Relaxed structures from a DFT study of the Σ51 (551)[1-10] symmetric tilt grain boundary in fcc Ag

They can include metastable forms and reference structures, such as a clean host or a free molecule. Learned potentials proposed many of the starting structures, and made any amorphous part.

One form of the boundary (Ag44), relaxed in r2SCAN:
{"group": "Cmcm", "cell": {"a": 2.903, "b": 20.729, "c": 25.863}, "sites": [["Ag", "4c", 0, 0.2398, 0.75], ["Ag", "4c", 0, 0.442, 0.75], ["Ag", "8f", 0, 0.0079, 0.5572], ["Ag", "8f", 0, 0.0229, 0.6746], ["Ag", "8f", 0, 0.1619, 0.1936], ["Ag", "8f", 0, 0.1829, 0.0779], ["Ag", "8f", 0, 0.2062, 0.5325], ["Ag", "8f", 0, 0.2299, 0.6409], ["Ag", "8f", 0, 0.3644, 0.199], ["Ag", "8f", 0, 0.3849, 0.0963], ["Ag", "8f", 0, 0.4036, 0.5119], ["Ag", "8f", 0, 0.4219, 0.626]]}

One form of the boundary (Ag44), relaxed in r2SCAN:
{"group": "Cmcm", "cell": {"a": 2.903, "b": 20.729, "c": 25.863}, "sites": [["Ag", "4c", 0, 0.058, 0.75], ["Ag", "4c", 0, 0.2602, 0.75], ["Ag", "8f", 0, 0.0781, 0.626], ["Ag", "8f", 0, 0.0964, 0.5119], ["Ag", "8f", 0, 0.1151, 0.0963], ["Ag", "8f", 0, 0.1356, 0.199], ["Ag", "8f", 0, 0.2701, 0.6409], ["Ag", "8f", 0, 0.2938, 0.5325], ["Ag", "8f", 0, 0.3171, 0.0779], ["Ag", "8f", 0, 0.3381, 0.1936], ["Ag", "8f", 0, 0.4771, 0.6746], ["Ag", "8f", 0, 0.4921, 0.5572]]}

One form of the boundary (Ag44), relaxed in r2SCAN:
{"group": "P2_1", "cell": {"a": 2.903, "b": 25.861, "c": 10.466, "beta": 97.97}, "sites": [["Ag", "2a", 0.0541, 0.8034, 0.1072], ["Ag", "2a", 0.071, 0.9203, 0.1397], ["Ag", "2a", 0.0901, 0.6622, 0.1809], ["Ag", "2a", 0.0904, 0.0364, 0.1792], ["Ag", "2a", 0.1017, 0.5537, 0.2054], ["Ag", "2a", 0.109, 0.1546, 0.218], ["Ag", "2a", 0.1215, 0.4461, 0.2453], ["Ag", "2a", 0.1438, 0.3412, 0.2901], ["Ag", "2a", 0.2513, 0.7956, 0.5009], ["Ag", "2a", 0.2651, 0.9047, 0.5279], ["Ag", "2a", 0.2672, 0.689, 0.5367], ["Ag", "2a", 0.2858, 0.0121, 0.5695], ["Ag", "2a", 0.3045, 0.5818, 0.6104], ["Ag", "2a", 0.3077, 0.1186, 0.6138], ["Ag", "2a", 0.324, 0.4691, 0.6502], ["Ag", "2a", 0.3421, 0.3555, 0.6863], ["Ag", "2a", 0.3467, 0.2412, 0.6935], ["Ag", "2a", 0.3784, 0.7512, 0.7538], ["Ag", "2a", 0.4675, 0.8721, 0.9328], ["Ag", "2a", 0.4865, 0.9882, 0.971], ["Ag", "2a", 0.4948, 0.603, 0.9907], ["Ag", "2a", 0.4985, 0.7175, 0.9979]]}

One form of the boundary (Ag90), relaxed in r2SCAN:
90
Lattice="5.8054 0 0 -1.4514 10.3647 0 0 0 26.457" pbc="T T T"
Ag 3.628 5.188 0.285
Ag 0.727 5.176 0.536
Ag 0.725 1.121 1.002
Ag 3.628 1.122 1.008
Ag -0.716 7.414 1.5
Ag 2.166 7.416 1.499
Ag 2.169 3.311 2.211
Ag 5.084 3.314 2.209
Ag 0.725 9.693 2.682
Ag 3.626 9.69 2.683
Ag 3.626 5.534 3.08
Ag 0.724 5.483 3.498
Ag 0.721 1.512 3.947
Ag 3.626 1.524 3.953
Ag -0.708 7.826 4.274
Ag 2.154 7.825 4.274
Ag 5.092 3.624 5.246
Ag 2.156 3.621 5.251
Ag 0.722 10.046 5.591
Ag 3.623 10.035 5.591
Ag 3.624 5.915 5.721
Ag 0.719 1.815 7.025
Ag 3.627 1.816 7.025
Ag 0.718 5.442 7.025
Ag -0.7 7.982 7.025
Ag 2.138 7.978 7.025
Ag 3.624 5.915 8.329
Ag 0.722 10.046 8.459
Ag 3.623 10.035 8.459
Ag 2.156 3.621 8.799
Ag 5.092 3.624 8.804
Ag -0.708 7.826 9.775
Ag 2.154 7.825 9.776
Ag 0.721 1.512 10.103
Ag 3.626 1.524 10.097
Ag 0.724 5.483 10.552
Ag 3.626 5.534 10.97
Ag 0.725 9.693 11.368
Ag 3.626 9.69 11.367
Ag 2.169 3.311 11.839
Ag 5.084 3.314 11.841
Ag -0.716 7.414 12.55
Ag 2.166 7.416 12.551
Ag 0.725 1.121 13.047
Ag 3.628 1.122 13.041
Ag 0.727 5.176 13.514
Ag 3.628 5.188 13.764
Ag 0.726 9.243 14.237
Ag 3.629 9.244 14.231
Ag 2.188 2.949 14.728
Ag 5.07 2.951 14.728
Ag -0.729 7.051 15.437
Ag 2.185 7.053 15.44
Ag 0.728 0.675 15.912
Ag 3.629 0.672 15.91
Ag 0.728 4.831 16.309
Ag 3.63 4.882 16.727
Ag 0.728 8.841 17.181
Ag 3.633 8.853 17.176
Ag 2.2 2.539 17.502
Ag 5.062 2.539 17.503
Ag -0.738 6.741 18.475
Ag 2.198 6.744 18.479
Ag 0.731 0.329 18.819
Ag 3.632 0.319 18.819
Ag 0.73 4.449 18.949
Ag 2.216 2.387 20.253
Ag 5.054 2.383 20.253
Ag 3.636 4.922 20.253
Ag 0.727 8.549 20.253
Ag 3.635 8.549 20.253
Ag 0.73 4.449 21.558
Ag 0.731 0.329 21.687
Ag 3.632 0.319 21.688
Ag -0.738 6.741 22.032
Ag 2.198 6.744 22.027
Ag 2.2 2.539 23.004
Ag 5.062 2.539 23.004
Ag 0.728 8.841 23.325
Ag 3.633 8.853 23.331
Ag 3.63 4.882 23.78
Ag 0.728 4.831 24.198
Ag 0.728 0.675 24.595
Ag 3.629 0.672 24.597
Ag -0.729 7.051 25.07
Ag 2.185 7.053 25.067
Ag 2.188 2.949 25.779
Ag 5.07 2.951 25.779
Ag 0.726 9.243 26.27
Ag 3.629 9.244 26.276

One form of the boundary (Ag44), relaxed in r2SCAN:
{"group": "Cmcm", "cell": {"a": 2.903, "b": 20.729, "c": 25.863}, "sites": [["Ag", "4c", 0, 0.058, 0.75], ["Ag", "4c", 0, 0.2602, 0.75], ["Ag", "8f", 0, 0.0781, 0.626], ["Ag", "8f", 0, 0.0964, 0.5119], ["Ag", "8f", 0, 0.1151, 0.0963], ["Ag", "8f", 0, 0.1356, 0.199], ["Ag", "8f", 0, 0.2701, 0.6409], ["Ag", "8f", 0, 0.2938, 0.5325], ["Ag", "8f", 0, 0.3171, 0.0779], ["Ag", "8f", 0, 0.3381, 0.1936], ["Ag", "8f", 0, 0.4771, 0.6746], ["Ag", "8f", 0, 0.4921, 0.5572]]}

The cleaved cell (Ag44), relaxed in r2SCAN:
44
Lattice="2.9027 0 0 1.4514 10.3647 0 0 0 38.8632" pbc="T T F"
Ag 2.178 8.393 7.055
Ag 0.726 2.117 7.592
Ag 3.629 6.163 8.065
Ag 3.629 10.263 8.617
Ag 2.178 3.972 9.168
Ag 2.178 8.01 9.836
Ag 0.726 1.715 10.391
Ag 3.629 5.752 10.945
Ag 3.629 9.841 11.52
Ag 2.178 3.534 12.096
Ag 2.178 7.587 12.675
Ag 0.726 1.296 13.252
Ag 3.629 5.36 13.827
Ag 3.629 9.412 14.386
Ag 2.178 3.142 14.956
Ag 2.178 7.179 15.538
Ag 0.726 0.87 16.095
Ag 0.726 5.002 16.737
Ag 3.629 8.953 17.267
Ag 2.178 2.768 17.748
Ag 2.178 6.784 18.508
Ag 0.726 0.394 18.908
Ag 0.726 4.693 19.77
Ag 3.629 8.511 20.26
Ag 2.178 2.353 20.409
Ag 0.726 0.185 21.724
Ag 2.178 6.354 21.735
Ag 2.178 2.338 23.049
Ag 3.629 8.513 23.19
Ag 0.726 4.673 23.699
Ag 0.726 0.379 24.551
Ag 2.178 6.778 24.935
Ag 2.178 2.755 25.701
Ag 3.629 8.939 26.181
Ag 0.726 4.996 26.712
Ag 0.726 0.872 27.363
Ag 2.178 7.158 27.907
Ag 2.178 3.153 28.478
Ag 3.629 9.412 29.029
Ag 3.629 5.395 29.685
Ag 0.726 1.312 30.249
Ag 2.178 7.579 30.79
Ag 2.178 3.534 31.266
Ag 3.629 9.798 31.809

The cleaved cell (Ag44), relaxed in r2SCAN:
44
Lattice="2.9027 0 0 1.4514 10.3647 0 0 0 38.8632" pbc="T T F"
Ag 0.726 2.087 6.546
Ag 3.629 10.218 7.556
Ag 2.178 3.99 8.085
Ag 2.178 8.014 8.641
Ag 0.726 1.727 9.296
Ag 3.629 5.808 9.728
Ag 3.629 9.824 10.396
Ag 2.178 3.592 10.961
Ag 2.178 7.579 11.521
Ag 0.726 1.316 12.097
Ag 3.629 5.383 12.683
Ag 3.629 9.413 13.238
Ag 2.178 3.157 13.814
Ag 2.178 7.186 14.402
Ag 0.726 0.874 14.936
Ag 0.726 5.01 15.595
Ag 3.629 8.961 16.113
Ag 2.178 2.773 16.589
Ag 2.178 6.799 17.365
Ag 0.726 0.394 17.757
Ag 0.726 4.699 18.623
Ag 3.629 8.523 19.131
Ag 2.178 2.358 19.244
Ag 0.726 0.21 20.575
Ag 2.178 6.368 20.579
Ag 2.178 2.385 21.884
Ag 3.629 8.529 22.042
Ag 0.726 4.714 22.568
Ag 0.726 0.419 23.386
Ag 2.178 6.813 23.817
Ag 2.178 2.793 24.552
Ag 3.629 8.988 25.028
Ag 0.726 5.015 25.577
Ag 0.726 0.902 26.197
Ag 2.178 7.211 26.753
Ag 2.178 3.137 27.352
Ag 3.629 9.484 27.901
Ag 3.629 5.369 28.461
Ag 0.726 1.347 29.137
Ag 2.178 7.623 29.564
Ag 2.178 3.554 30.225
Ag 3.629 9.888 30.77
Ag 3.629 5.758 31.309
Ag 2.178 7.997 32.318
